Relaxed point defects in Ni3Cu (I4/mmm)

Each is one defect in a periodic cell, named by the atoms that it adds and removes. Nearby atoms may have rearranged, and its site needn't be the most stable one. Unless it was free, the lattice is the bulk crystal's, which may come from another functional.

One interstitial C atom (CCu16Ni48, net moment 29.2 μB), relaxed in r2SCAN with the lattice free:
65
Lattice="-7.029 0 7.0157 0 -7.029 7.0157 7.029 0 7.0157" pbc="T T T"
C 0.001 -0.003 1.644
Cu -3.514 -0.003 3.509
Cu 0.001 -0.003 3.596
Ni 0.001 -1.77 5.274
Ni -1.766 -0.003 5.274
Ni 1.768 -0.003 5.274
Ni 0.001 -3.506 7.001
Cu -1.758 -1.761 7.018
Cu 1.76 -1.761 7.018
Ni -3.502 -0.003 7.001
Ni 0.001 -0.003 7.014
Ni 3.504 -0.003 7.001
Ni -3.517 -5.266 8.767
Ni 0.001 -5.206 8.777
Ni -5.262 -3.521 8.767
Ni -1.765 -3.514 8.767
Ni 1.767 -3.514 8.767
Ni -3.51 -1.769 8.767
Ni 0.001 -1.765 8.768
Ni 3.512 -1.769 8.767
Ni -5.202 -0.003 8.777
Ni -1.762 -0.003 8.768
Ni 1.764 -0.003 8.768
Ni 5.204 -0.003 8.777
Cu -7.028 -3.518 10.525
Cu -3.513 -3.517 10.524
Cu 0.001 -3.516 10.525
Cu 3.516 -3.517 10.524
Ni -1.759 -1.763 10.517
Ni 1.761 -1.763 10.517
Cu -3.512 -0.003 10.525
Cu 0.001 -0.003 10.519
Ni -1.786 -5.245 10.552
Ni 1.788 -5.245 10.552
Ni -5.241 -1.789 10.552
Ni 5.243 -1.789 10.552
Ni 0.001 -1.783 12.244
Ni -1.779 -0.003 12.244
Ni 1.782 -0.003 12.244
Ni -3.512 -5.271 12.278
Ni 0.001 -5.265 12.289
Ni 3.514 -5.271 12.278
Ni -5.268 -3.516 12.278
Ni -1.759 -3.519 12.278
Ni 1.761 -3.519 12.278
Ni 5.27 -3.516 12.278
Ni -3.515 -1.763 12.278
Ni 3.517 -1.763 12.278
Ni 0.001 -0.003 13.877
Cu -5.261 -5.265 14.008
Cu -1.758 -5.273 14.033
Cu 1.76 -5.273 14.033
Cu 5.263 -5.265 14.008
Ni -3.513 -3.517 14.029
Ni 0.001 -3.529 14.016
Ni 3.516 -3.517 14.029
Cu -1.766 -1.77 14.008
Cu 1.768 -1.77 14.008
Ni -3.51 -5.266 15.782
Ni 0.001 -5.269 15.783
Ni -1.765 -3.521 15.782
Ni 0.001 -1.829 15.793
Ni -1.759 -5.272 17.533
Ni 1.761 -5.272 17.533
Ni 0.001 -5.251 19.26
